Relaxed crystal structures

ThHfZr2C4 (R3m), relaxed in r2SCAN:
{"group": "R3m", "cell": {"a": 3.413, "c": 34.041}, "sites": [["Th", "3a", 0, 0, 0], ["Hf", "3a", 0, 0, 0.2455], ["Zr", "3a", 0, 0, 0.5009], ["Zr", "3a", 0, 0, 0.7555], ["C", "3a", 0, 0, 0.1281], ["C", "3a", 0, 0, 0.3824], ["C", "3a", 0, 0, 0.6175], ["C", "3a", 0, 0, 0.874]]}
